Relaxed point defects in ZnMg4O5 (C2/m)

Each is one defect in a periodic cell, named by the atoms that it adds and removes. Nearby atoms may have rearranged, and its site needn't be the most stable one. Unless it was free, the lattice is the bulk crystal's, which may come from another functional.

Al in place of one Mg atom (AlMg39O50Zn10, charge -1), loosely relaxed in r2SCAN:
100
Lattice="-9.8899 0 0.0024 1.3465 7.4604 6.3547 -1.3465 7.4604 -6.3547" pbc="T T T"
O -7.684 7.465 -5.693
Mg -9.009 5.976 -5.089
Mg -4.069 7.464 -5.1
O -5.374 5.982 -4.411
O -10.328 7.464 -4.418
O -5.374 8.947 -4.411
Mg -1.802 5.969 -3.844
Mg -6.75 7.464 -3.828
Mg -1.802 8.96 -3.843
O -3.141 4.483 -3.18
O -8.102 5.975 -3.172
O -8.102 8.955 -3.171
O -3.14 10.446 -3.18
O -3.09 7.465 -3.089
Mg -4.475 2.982 -2.534
Mg -9.414 4.473 -2.533
Mg -4.483 5.966 -2.531
Mg -9.419 7.465 -2.533
Mg -4.483 8.963 -2.531
Mg -9.414 10.459 -2.534
O -0.897 3.002 -1.946
O -5.837 4.48 -1.94
O -0.978 6.067 -1.919
O -5.844 7.465 -1.941
O -0.979 8.861 -1.918
O -5.835 10.45 -1.941
O -0.897 11.927 -1.945
Mg -7.165 2.981 -1.277
Mg -2.223 4.476 -1.279
Mg -7.163 5.972 -1.28
Al -2.216 7.464 -1.289
Mg -7.162 8.959 -1.279
Mg -2.222 10.453 -1.279
Mg -7.164 11.948 -1.277
O -8.491 1.496 -0.665
O -3.542 2.999 -0.663
O -8.491 4.483 -0.666
O -3.434 6.08 -0.722
O -8.496 7.467 -0.657
O -3.434 8.849 -0.721
O -8.492 10.446 -0.667
O -3.541 11.929 -0.664
O -8.491 13.433 -0.665
Zn -4.938 1.491 -0.005
Zn -9.885 2.983 -0.002
Zn -4.965 4.455 0.007
Zn -9.863 5.955 0.004
Zn -4.959 7.465 0
Zn -9.863 8.974 0.006
Zn -4.965 10.475 0.007
Zn -9.884 11.948 0
Zn -4.939 13.436 -0.005
O -1.428 7.467 0.522
O -1.392 4.484 0.65
O -1.392 10.445 0.65
O -1.397 1.489 0.664
O -6.346 2.979 0.66
O -6.339 5.968 0.652
O -6.339 8.962 0.652
O -6.346 11.951 0.66
O -1.398 13.44 0.664
Mg -7.663 1.494 1.266
Mg -2.713 2.987 1.27
Mg -7.66 4.473 1.276
Mg -2.718 5.967 1.262
Mg -7.657 7.464 1.277
Mg -2.719 8.962 1.263
Mg -7.66 10.457 1.275
Mg -2.714 11.941 1.27
O -4.034 4.48 1.925
O -8.988 5.975 1.933
O -4.027 7.464 1.921
O -8.988 8.955 1.932
O -4.036 10.45 1.926
O -8.984 2.981 1.954
O -8.983 11.949 1.954
Mg -5.402 2.984 2.525
Mg -0.461 4.48 2.524
Mg -5.4 5.971 2.523
Mg -0.444 7.465 2.53
Mg -5.4 8.958 2.523
Mg -0.462 10.45 2.524
Mg -5.403 11.947 2.526
O -6.738 4.481 3.175
O -1.786 5.986 3.153
O -6.734 7.465 3.173
O -1.787 8.944 3.154
O -6.739 10.45 3.174
Mg -3.126 4.486 3.819
Mg -8.074 5.975 3.822
Mg -3.133 7.464 3.817
Mg -8.074 8.954 3.822
O -4.495 5.971 4.407
O 0.447 7.465 4.414
O -4.496 8.957 4.408
Mg -0.872 5.969 5.076
Mg -5.814 7.464 5.079
Mg -0.872 8.96 5.077
O -2.192 7.464 5.682
Zn -8.534 7.465 6.348

Al in place of one Mg atom (AlMg79O100Zn20, charge +1), relaxed in r2SCAN:
200
Lattice="-2.693 0 -12.7094 8.5434 -7.4604 -6.3571 -8.5434 -7.4604 6.3571" pbc="T T T"
O 4.113 -7.46 -15.782
Mg 2.713 -8.956 -15.238
Mg 2.713 -5.964 -15.238
O 1.369 -10.436 -14.622
O 1.364 -7.46 -14.633
O 1.369 -4.484 -14.622
Mg 0.023 -11.94 -13.983
Mg 0.022 -8.952 -13.986
Al 4.97 -7.46 -13.994
Mg 0.022 -5.969 -13.986
Mg 0.023 -2.981 -13.983
O -1.308 -13.427 -13.359
O -1.301 -10.447 -13.358
O 3.742 -8.849 -13.414
O -1.297 -7.46 -13.359
O 3.742 -6.071 -13.414
O -1.301 -4.473 -13.358
O -1.307 -1.493 -13.359
Zn 2.231 -10.469 -12.7
Zn 2.237 -7.46 -12.704
Zn 2.231 -4.451 -12.699
O 5.769 -7.46 -12.187
O 0.858 -11.943 -12.052
O 0.882 -8.957 -12.066
O 0.882 -5.964 -12.066
O 0.858 -2.977 -12.052
Mg -0.466 -13.432 -11.435
Mg -0.465 -10.446 -11.433
Mg 4.483 -8.953 -11.443
Mg -0.465 -7.46 -11.435
Mg 4.483 -5.967 -11.443
Mg -0.465 -4.474 -11.433
Mg -0.466 -1.488 -11.435
O -1.791 -11.945 -10.763
O 3.155 -10.435 -10.808
O -1.785 -8.955 -10.78
O 3.158 -7.46 -10.799
O -1.785 -5.965 -10.78
O 3.155 -4.486 -10.808
O -1.791 -2.975 -10.763
Mg -3.148 -13.423 -10.19
Mg 1.792 -11.938 -10.179
Mg -3.152 -10.444 -10.179
Mg 1.794 -8.951 -10.181
Mg -3.149 -7.46 -10.179
Mg 6.747 -7.46 -10.177
Mg 1.794 -5.97 -10.181
Mg -3.152 -4.476 -10.179
Mg 1.793 -2.982 -10.18
Mg -3.148 -1.497 -10.19
O 5.404 -8.942 -9.556
O 5.404 -5.978 -9.556
O -4.487 -11.943 -9.527
O 0.458 -10.444 -9.536
O -4.487 -8.956 -9.527
O 0.458 -7.46 -9.54
O -4.487 -5.965 -9.527
O 0.458 -4.477 -9.536
O -4.487 -2.977 -9.527
Mg -0.872 -11.925 -8.889
Mg -5.827 -10.443 -8.885
Mg -0.881 -8.951 -8.885
Mg -5.828 -7.46 -8.883
Mg 4.061 -7.46 -8.893
Mg -0.881 -5.969 -8.885
Mg -5.827 -4.477 -8.885
Mg -0.872 -2.995 -8.889
O -2.243 -10.464 -8.282
O -7.189 -8.954 -8.276
O 2.703 -8.952 -8.294
O -2.243 -7.46 -8.283
O 7.645 -7.46 -8.286
O -7.189 -5.966 -8.276
O 2.704 -5.968 -8.295
O -2.243 -4.457 -8.282
O -2.324 -13.528 -8.247
O -2.325 -1.392 -8.247
Mg -3.574 -11.934 -7.628
Mg 1.376 -10.442 -7.632
Mg -3.572 -8.953 -7.628
Mg -8.518 -7.46 -7.626
Mg 1.375 -7.46 -7.632
Mg -3.572 -5.967 -7.628
Mg 1.376 -4.478 -7.632
Mg -3.574 -2.986 -7.628
O 0.037 -11.944 -7.015
O -4.905 -10.468 -7.003
O 0.046 -8.955 -7.01
O -4.901 -7.46 -7.005
O 4.988 -7.46 -7.017
O 0.046 -5.965 -7.01
O -4.905 -4.452 -7.003
O 0.037 -2.977 -7.015
Zn -1.342 -10.441 -6.351
Zn 3.602 -8.954 -6.362
Zn -6.292 -8.948 -6.351
Zn -1.34 -7.46 -6.356
Zn -6.292 -5.972 -6.351
Zn 3.602 -5.966 -6.362
Zn -1.342 -4.48 -6.351
Zn -1.318 -13.415 -6.344
Zn -1.318 -1.505 -6.344
O -2.729 -11.946 -5.709
O 2.217 -10.443 -5.706
O -2.733 -8.956 -5.706
O -7.681 -7.46 -5.695
O 2.221 -7.46 -5.707
O -2.733 -5.965 -5.706
O 2.217 -4.478 -5.706
O -2.729 -2.975 -5.709
Mg 0.892 -11.933 -5.079
Mg -4.057 -10.444 -5.08
Mg 0.888 -8.951 -5.082
Mg -4.06 -7.46 -5.079
Mg 5.821 -7.46 -5.1
Mg 0.888 -5.97 -5.082
Mg -4.057 -4.477 -5.08
Mg 0.892 -2.987 -5.079
O -0.449 -13.436 -4.431
O -0.441 -10.448 -4.429
O -5.393 -8.955 -4.427
O 4.517 -8.943 -4.418
O -10.337 -7.46 -4.418
O -0.44 -7.46 -4.429
O -5.393 -5.965 -4.427
O 4.517 -5.977 -4.418
O -0.441 -4.473 -4.429
O -0.449 -1.485 -4.431
Mg -1.803 -11.934 -3.826
Mg 3.143 -10.443 -3.826
Mg -1.803 -8.951 -3.825
Mg -6.75 -7.46 -3.823
Mg 3.142 -7.46 -3.825
Mg -1.803 -5.969 -3.825
Mg 3.143 -4.478 -3.826
Mg -1.803 -2.986 -3.826
O 1.805 -11.935 -3.177
O -3.145 -10.45 -3.181
O -8.103 -8.954 -3.165
O 1.808 -8.953 -3.178
O -3.143 -7.46 -3.178
O -8.103 -5.967 -3.165
O 1.808 -5.967 -3.178
O -3.145 -4.471 -3.181
O 1.805 -2.985 -3.177
Mg 0.465 -13.429 -2.53
Mg -4.481 -11.938 -2.534
Mg 0.463 -10.444 -2.53
Mg -4.481 -8.953 -2.53
Mg -9.417 -7.46 -2.53
Mg 0.463 -7.46 -2.53
Mg -4.481 -5.968 -2.53
Mg 0.464 -4.476 -2.53
Mg -4.481 -2.982 -2.534
Mg 0.465 -1.492 -2.53
O -0.899 -11.941 -1.929
O -5.844 -10.448 -1.934
O -0.897 -8.954 -1.929
O -5.846 -7.46 -1.93
O -0.897 -5.966 -1.929
O -5.844 -4.472 -1.934
O -0.899 -2.98 -1.929
Mg -2.224 -13.43 -1.276
Mg -2.226 -10.446 -1.275
Mg -7.164 -8.951 -1.271
Mg -2.225 -7.46 -1.274
Mg -7.164 -5.969 -1.271
Mg -2.226 -4.475 -1.275
Mg -2.224 -1.49 -1.276
O -3.553 -11.943 -0.656
O -3.554 -8.955 -0.652
O -3.554 -5.965 -0.652
O -3.553 -2.977 -0.656
O -8.505 -7.46 -0.649
Zn 0.001 -11.934 -0.002
Zn -4.939 -10.447 -0.001
Zn 0.001 -8.954 -0.001
Zn -4.935 -7.46 0
Zn 0.001 -5.966 -0.001
Zn -4.939 -4.474 -0.001
Zn 0.001 -2.987 -0.002
O -1.389 -13.439 0.665
O -1.382 -10.451 0.654
O -6.33 -8.955 0.654
O -1.383 -7.46 0.654
O -6.33 -5.966 0.654
O -1.382 -4.47 0.654
O -1.389 -1.481 0.665
Mg -2.713 -11.937 1.275
Mg -2.712 -8.953 1.276
Mg -7.648 -7.46 1.277
Mg -2.712 -5.967 1.276
Mg -2.713 -2.983 1.275
O -4.04 -10.45 1.933
O -4.039 -7.46 1.931
O -4.04 -4.471 1.933
Mg -5.4 -8.952 2.532
Mg -5.4 -5.968 2.532
O -6.741 -7.46 3.181
Zn -8.537 -7.46 6.351

Al in place of one Mg atom (AlMg39O50Zn10, charge +1), relaxed in HSE06:
100
Lattice="-9.8899 0 0.0024 1.3465 7.4604 6.3547 -1.3465 7.4604 -6.3547" pbc="T T T"
O -7.676 7.46 -5.7
Mg -9.008 5.973 -5.081
Mg -4.071 7.46 -5.099
Mg -9.008 8.947 -5.081
O -5.38 5.976 -4.422
O -10.337 7.46 -4.424
O -5.38 8.944 -4.422
Mg -1.803 5.964 -3.836
Mg -6.751 7.46 -3.822
Mg -1.803 8.955 -3.836
O -3.146 4.479 -3.179
O -8.1 5.965 -3.167
O -8.1 8.955 -3.167
O -3.146 10.441 -3.18
O -3.087 7.459 -3.078
Mg -9.42 4.465 -2.535
Mg -4.486 5.963 -2.532
Mg -9.42 7.46 -2.534
Mg -4.485 8.956 -2.532
Mg -9.419 10.456 -2.535
O -0.902 3 -1.931
O -5.832 4.479 -1.918
O -0.98 6.067 -1.896
O -5.839 7.46 -1.926
O -0.979 8.853 -1.897
O -5.832 10.44 -1.918
O -0.902 11.919 -1.931
Mg -7.177 2.977 -1.277
Mg -2.232 4.473 -1.277
Mg -7.172 5.97 -1.275
Al -2.229 7.46 -1.287
Mg -7.172 8.95 -1.275
Mg -2.232 10.446 -1.277
Mg -7.177 11.943 -1.277
O -8.509 1.494 -0.651
O -3.564 3 -0.654
O -8.511 4.481 -0.657
O -3.456 6.072 -0.708
O -8.503 7.46 -0.65
O -3.457 8.847 -0.707
O -8.511 10.439 -0.657
O -3.564 11.919 -0.654
O -8.508 13.426 -0.651
Zn -4.949 1.484 -0.005
Zn -0.002 2.978 -0.001
Zn -4.971 4.442 0.009
Zn -9.868 5.956 0.009
Zn -4.953 7.46 0.001
Zn -9.868 8.964 0.009
Zn -4.972 10.478 0.009
Zn -0.002 11.942 -0.001
Zn -4.949 13.435 -0.005
O -1.427 7.459 0.521
O -1.382 4.479 0.644
O -6.314 5.96 0.64
O -6.314 8.96 0.64
O -1.382 10.44 0.643
O -1.394 1.484 0.658
O -6.339 2.974 0.655
O -6.339 11.946 0.656
O -1.394 13.435 0.658
Mg -2.712 2.983 1.271
Mg -7.66 4.471 1.277
Mg -2.714 5.965 1.265
Mg -7.652 7.46 1.274
Mg -2.714 8.954 1.265
Mg -7.66 10.448 1.277
Mg -2.712 11.936 1.271
O -8.989 2.978 1.943
O -4.043 4.478 1.903
O -8.992 5.974 1.923
O -4.038 7.46 1.911
O -8.992 8.946 1.923
O -4.043 10.441 1.903
O -8.989 11.942 1.943
Mg -5.404 2.98 2.532
Mg -0.462 4.472 2.527
Mg -5.402 5.969 2.53
Mg -0.453 7.46 2.534
Mg -5.402 8.951 2.53
Mg -0.462 10.447 2.528
Mg -5.404 11.94 2.532
O -6.74 4.477 3.175
O -1.795 5.974 3.157
O -6.742 7.46 3.17
O -1.795 8.945 3.157
O -6.74 10.443 3.175
Mg -3.137 4.479 3.816
Mg -8.082 5.97 3.823
Mg -3.14 7.459 3.815
Mg -8.082 8.95 3.823
Mg -3.137 10.441 3.815
O -4.497 5.967 4.421
O 0.444 7.46 4.425
O -4.497 8.953 4.421
Mg -0.884 5.967 5.075
Mg -5.829 7.46 5.077
Mg -0.884 8.952 5.075
O -2.214 7.46 5.693
Zn -8.541 7.46 6.351

Al in place of one Mg atom (AlMg39O50Zn10, atomic moments summing to 0.6 μB), relaxed in HSE06:
100
Lattice="-9.8899 0 0.0024 1.3465 7.4604 6.3547 -1.3465 7.4604 -6.3547" pbc="T T T"
O -7.68 7.461 -5.698
Mg -9.008 5.972 -5.084
Mg -4.074 7.461 -5.101
O -5.379 5.976 -4.418
O -10.332 7.462 -4.42
O -5.379 8.946 -4.419
Mg -1.804 5.968 -3.839
Mg -6.75 7.461 -3.827
Mg -1.804 8.957 -3.84
O -3.144 4.483 -3.18
O -8.1 5.968 -3.169
O -8.101 8.955 -3.169
O -3.145 10.441 -3.181
O -3.088 7.463 -3.081
Mg -4.484 2.984 -2.537
Mg -9.418 4.466 -2.534
Mg -4.486 5.965 -2.533
Mg -9.419 7.461 -2.532
Mg -4.487 8.958 -2.534
Mg -9.418 10.458 -2.534
O -0.905 3.002 -1.937
O -5.838 4.482 -1.927
O -0.977 6.066 -1.905
O -5.842 7.461 -1.934
O -0.979 8.858 -1.904
O -5.837 10.442 -1.928
O -0.905 11.922 -1.938
Mg -7.175 2.979 -1.277
Mg -2.23 4.477 -1.277
Mg -7.171 5.971 -1.274
Al -2.222 7.463 -1.291
Mg -7.169 8.952 -1.275
Mg -2.229 10.45 -1.277
Mg -7.174 11.943 -1.277
O -8.504 1.494 -0.656
O -3.558 3.001 -0.66
O -8.506 4.481 -0.661
O -3.447 6.082 -0.716
O -8.499 7.462 -0.655
O -3.449 8.849 -0.715
O -8.505 10.441 -0.661
O -3.557 11.923 -0.659
O -8.504 13.428 -0.656
Zn -4.95 1.485 -0.007
Zn -0.002 2.979 -0.004
Zn -4.973 4.443 0.01
Zn -9.867 5.957 0.008
Zn -4.956 7.459 0.002
Zn -9.866 8.968 0.009
Zn -4.966 10.471 0.006
Zn -0.001 11.944 -0.003
Zn -4.949 13.433 -0.007
O -1.43 7.464 0.525
O -1.387 4.481 0.646
O -6.324 5.964 0.646
O -6.324 8.96 0.646
O -1.387 10.444 0.646
O -1.398 1.486 0.66
O -6.344 2.977 0.659
O -6.342 11.945 0.657
O -1.397 13.438 0.661
Mg -7.662 1.489 1.27
Mg -2.716 2.985 1.269
Mg -7.663 4.475 1.277
Mg -2.717 5.967 1.26
Mg -7.657 7.462 1.274
Mg -2.717 8.957 1.262
Mg -7.662 10.45 1.277
Mg -2.715 11.939 1.27
O -8.987 2.979 1.948
O -4.04 4.481 1.912
O -8.993 5.975 1.929
O -4.034 7.461 1.916
O -8.992 8.949 1.929
O -4.041 10.443 1.912
O -8.988 11.945 1.948
Mg -5.404 2.982 2.529
Mg -0.463 4.475 2.525
Mg -5.404 5.97 2.528
Mg -0.456 7.463 2.528
Mg -5.403 8.951 2.527
Mg -0.463 10.449 2.526
Mg -5.405 11.94 2.529
O -6.741 4.479 3.174
O -1.796 5.977 3.154
O -6.744 7.462 3.171
O -1.797 8.947 3.155
O -6.741 10.443 3.174
Mg -3.136 4.479 3.818
Mg -8.082 5.971 3.823
Mg -3.141 7.461 3.817
Mg -8.083 8.952 3.823
O -4.5 5.968 4.415
O 0.441 7.462 4.418
O -4.501 8.955 4.415
Mg -0.883 5.97 5.074
Mg -5.826 7.461 5.077
Mg -0.883 8.955 5.073
O -2.21 7.463 5.689
Zn -8.541 7.462 6.349
